Relaxed structures: KMnCl3

Films of KMnCl3 were cut with (100) or (101) faces. Each has the bulk's composition, and bare surfaces. The in-plane lattice was held at the bulk's, and all atoms relaxed.

KMnCl3 (P4/mbm), spin-polarized, not the ground state, relaxed in HSE06 (VASP):
{"group": "P4/mbm", "cell": {"a": 7.013, "c": 5.141}, "sites": [["Cl", "2b", 0, 0, 0.5], ["Cl", "4g", 0.1967, 0.6967, 0], ["K", "2c", 0, 0.5, 0.5], ["Mn", "2a", 0, 0, 0]]}

The (100) surface of KMnCl3 (P4/mbm), 10.3 Å film, spin-polarized, not the ground state, relaxed in HSE06 (VASP):
15
Lattice="7.0125 0 0 0 5.1415 0 0 0 22.5828" pbc="T T F"
Cl 5.374 0 6.383
K 3.953 2.571 7.666
Mn 0.032 0 8.02
Cl 0.253 2.571 8.015
Cl 2.349 0 8.948
Cl 5.69 0 10.094
Mn 3.506 0 11.291
K 0 2.571 11.291
Cl 3.506 2.571 11.291
Cl 1.322 0 12.489
Cl 4.664 0 13.635
Mn 6.981 0 14.562
Cl 6.76 2.571 14.567
K 3.06 2.571 14.917
Cl 1.638 0 16.2

The (100) surface of KMnCl3 (P4/mbm), 10.3 Å film, spin-polarized, not the ground state, relaxed in PBEsol (VASP):
15
Lattice="6.8773 0 0 0 5.0558 0 0 0 22.5828" pbc="T T F"
Cl 5.276 0 6.472
K 3.892 2.528 7.802
Mn 0.03 0 8.079
Cl 0.267 2.528 8.074
Cl 2.307 0 9.009
Cl 5.581 0 10.108
Mn 3.439 0 11.291
K 0 2.528 11.291
Cl 3.439 2.528 11.291
Cl 1.296 0 12.475
Cl 4.571 0 13.573
Mn 6.847 0 14.504
Cl 6.61 2.528 14.509
K 2.985 2.528 14.781
Cl 1.602 0 16.111

The (100) surface of KMnCl3 (P4/mbm), 10.3 Å film, spin-polarized, not the ground state, relaxed in r2SCAN (VASP):
15
Lattice="6.9547 0 0 0 5.1178 0 0 0 22.5828" pbc="T T F"
Cl 5.274 0 6.422
K 3.902 2.559 7.774
Mn 0.013 0 8.012
Cl 0.25 2.559 8.015
Cl 2.308 0 8.988
Cl 5.642 0 10.087
Mn 3.477 0 11.291
K 0 2.559 11.291
Cl 3.477 2.559 11.291
Cl 1.312 0 12.496
Cl 4.647 0 13.595
Mn 6.942 0 14.571
Cl 6.704 2.559 14.568
K 3.053 2.559 14.809
Cl 1.681 0 16.161

The (101) surface of KMnCl3 (P4/mbm), 8.1 Å film, spin-polarized, not the ground state, relaxed in HSE06 (VASP):
20
Lattice="7.0125 0 0 0 8.6955 0 0 0 20.7127" pbc="T T F"
Cl 5.696 4.523 6.413
Cl 2.009 6.837 6.695
Cl 2.864 1.912 7.054
Mn 6.911 6.103 7.571
K 6.876 2.077 8.031
Mn 3.027 8.533 8.087
Cl 5.394 7.934 8.167
K 3.571 4.414 8.727
Cl 0.573 4.876 9.485
Cl 1.647 0.04 9.987
Cl 5.153 2.326 10.726
Cl 4.079 6.185 11.228
K 0.065 6.647 11.986
Cl 1.888 3.128 12.546
Mn 6.533 2.529 12.626
K 3.369 0.289 12.682
Mn 3.405 4.958 13.141
Cl 6.37 0.454 13.658
Cl 5.516 4.225 14.018
Cl 2.19 6.538 14.3

The (101) surface of KMnCl3 (P4/mbm), 8.1 Å film, spin-polarized, not the ground state, relaxed in PBEsol (VASP):
20
Lattice="6.8773 0 0 0 8.5357 0 0 0 20.7127" pbc="T T F"
Cl 5.623 4.482 6.42
Cl 1.965 6.759 6.798
Cl 2.886 1.866 7.164
Mn 6.782 5.991 7.648
K 6.719 2.002 8.01
Mn 2.964 8.385 8.23
Cl 5.272 7.738 8.307
K 3.523 4.424 8.724
Cl 0.534 4.729 9.492
Cl 1.557 0.05 10.043
Cl 4.995 2.272 10.67
Cl 3.973 6.129 11.22
K 0.085 6.435 11.988
Cl 1.833 3.12 12.406
Mn 6.403 2.474 12.483
K 3.281 0.321 12.703
Mn 3.343 4.867 13.065
Cl 6.324 0.456 13.549
Cl 5.404 4.099 13.915
Cl 2.184 6.376 14.293

The (101) surface of KMnCl3 (P4/mbm), 8.1 Å film, spin-polarized, not the ground state, relaxed in r2SCAN (VASP):
20
Lattice="6.9547 0 0 0 8.6348 0 0 0 20.7127" pbc="T T F"
Cl 5.675 4.536 6.406
Cl 2.022 6.798 6.821
Cl 2.897 1.891 7.132
Mn 6.858 6.063 7.646
K 6.791 2.042 7.983
Mn 3.007 8.492 8.234
Cl 5.353 7.86 8.267
K 3.553 4.438 8.718
Cl 0.536 4.776 9.52
Cl 1.559 0.084 10.062
Cl 5.036 2.265 10.65
Cl 4.013 6.209 11.193
K 0.076 6.546 11.995
Cl 1.876 3.124 12.445
Mn 6.484 2.492 12.478
K 3.314 0.308 12.729
Mn 3.38 4.922 13.067
Cl 6.375 0.459 13.58
Cl 5.5 4.187 13.892
Cl 2.197 6.448 14.307
